Relaxed structures: Y4Al3GaO12

In Y4Al3GaO12, every Al atom was replaced by Sc, V or In. Each began in the structure of Y4Al3GaO12, and the atoms and the lattice relaxed within its symmetry.

Y4Al3GaO12 (P-1), relaxed in r2SCAN (VASP):
{"group": "P-1", "cell": {"a": 5.2, "b": 5.383, "c": 7.425, "alpha": 89.98, "beta": 90.0, "gamma": 89.98}, "sites": [["Al", "1a", 0, 0, 0], ["Al", "1e", 0.5, 0.5, 0], ["Al", "1h", 0.5, 0.5, 0.5], ["Ga", "1b", 0, 0, 0.5], ["O", "2i", 0.0908, 0.9746, 0.7563], ["O", "2i", 0.2056, 0.7054, 0.0466], ["O", "2i", 0.2057, 0.6961, 0.4525], ["O", "2i", 0.2948, 0.2061, 0.0459], ["O", "2i", 0.3057, 0.2067, 0.4519], ["O", "2i", 0.4114, 0.4752, 0.7511], ["Y", "2i", 0.0129, 0.4435, 0.2482], ["Y", "2i", 0.4859, 0.9421, 0.2481]]}

Y4Sc3GaO12 (P-1), relaxed in PBEsol (VASP):
{"group": "P-1", "cell": {"a": 5.351, "b": 5.653, "c": 7.808, "alpha": 90.52, "beta": 90.27, "gamma": 90.11}, "sites": [["Ga", "1b", 0, 0, 0.5], ["O", "2i", 0.126, 0.9492, 0.2567], ["O", "2i", 0.1869, 0.7006, 0.5609], ["O", "2i", 0.1896, 0.6937, 0.9299], ["O", "2i", 0.2993, 0.191, 0.5609], ["O", "2i", 0.3091, 0.1934, 0.9286], ["O", "2i", 0.3738, 0.4459, 0.2506], ["Sc", "1a", 0, 0, 0], ["Sc", "1e", 0.5, 0.5, 0], ["Sc", "1h", 0.5, 0.5, 0.5], ["Y", "2i", 0.0181, 0.4327, 0.7437], ["Y", "2i", 0.4768, 0.9362, 0.7446]]}

Y4V3GaO12 (P-1), spin-polarized, relaxed in PBEsol (VASP):
{"group": "P-1", "cell": {"a": 5.218, "b": 5.583, "c": 7.509, "alpha": 89.74, "beta": 89.76, "gamma": 89.7}, "sites": [["Ga", "1b", 0, 0, 0.5], ["O", "2i", 0.1136, 0.0389, 0.2514], ["O", "2i", 0.1877, 0.3024, 0.5576], ["O", "2i", 0.1913, 0.3033, 0.9465], ["O", "2i", 0.3079, 0.8026, 0.9456], ["O", "2i", 0.3088, 0.8066, 0.5574], ["O", "2i", 0.3941, 0.5353, 0.2514], ["V", "1a", 0, 0, 0], ["V", "1e", 0.5, 0.5, 0], ["V", "1h", 0.5, 0.5, 0.5], ["Y", "2i", 0.0196, 0.5717, 0.7493], ["Y", "2i", 0.4783, 0.0713, 0.7494]]}

Y4In3GaO12 (P-1), relaxed in PBEsol (VASP):
{"group": "P-1", "cell": {"a": 5.391, "b": 5.734, "c": 8.021, "alpha": 90.78, "beta": 90.15, "gamma": 90.01}, "sites": [["Ga", "1b", 0, 0, 0.5], ["In", "1a", 0, 0, 0], ["In", "1e", 0.5, 0.5, 0], ["In", "1h", 0.5, 0.5, 0.5], ["O", "2i", 0.1371, 0.9389, 0.2618], ["O", "2i", 0.1762, 0.7019, 0.5624], ["O", "2i", 0.189, 0.6941, 0.9164], ["O", "2i", 0.2983, 0.1818, 0.5597], ["O", "2i", 0.3092, 0.1949, 0.9136], ["O", "2i", 0.3602, 0.4349, 0.2512], ["Y", "2i", 0.0231, 0.4294, 0.7381], ["Y", "2i", 0.474, 0.9344, 0.7383]]}

Y4V3GaO12 (P-1), held on the lattice of Y4Al3GaO12, spin-polarized, relaxed in r2SCAN (VASP):
{"group": "P-1", "cell": {"a": 5.2, "b": 5.383, "c": 7.425, "alpha": 89.98, "beta": 90.0, "gamma": 89.98}, "sites": [["Ga", "1b", 0, 0, 0.5], ["O", "2i", 0.1126, 0.9671, 0.7455], ["O", "2i", 0.1858, 0.7, 0.4423], ["O", "2i", 0.1919, 0.6957, 0.0504], ["O", "2i", 0.3047, 0.1937, 0.0565], ["O", "2i", 0.3075, 0.1965, 0.4459], ["O", "2i", 0.3974, 0.471, 0.7495], ["V", "1a", 0, 0, 0], ["V", "1e", 0.5, 0.5, 0], ["V", "1h", 0.5, 0.5, 0.5], ["Y", "2i", 0.0162, 0.4316, 0.2515], ["Y", "2i", 0.4815, 0.9343, 0.2511]]}

Y4V3GaO12 (P-1), held on the lattice of Y4Al3GaO12, spin-polarized, relaxed in PBEsol (VASP):
{"group": "P-1", "cell": {"a": 5.181, "b": 5.387, "c": 7.41, "alpha": 89.97, "beta": 89.99, "gamma": 89.99}, "sites": [["Ga", "1b", 0, 0, 0.5], ["O", "2i", 0.1111, 0.967, 0.7483], ["O", "2i", 0.1882, 0.6977, 0.444], ["O", "2i", 0.1921, 0.6966, 0.0527], ["O", "2i", 0.3069, 0.1944, 0.4439], ["O", "2i", 0.3076, 0.1967, 0.0532], ["O", "2i", 0.3956, 0.4708, 0.7493], ["V", "1a", 0, 0, 0], ["V", "1e", 0.5, 0.5, 0], ["V", "1h", 0.5, 0.5, 0.5], ["Y", "2i", 0.0177, 0.4317, 0.2507], ["Y", "2i", 0.4815, 0.9321, 0.2502]]}
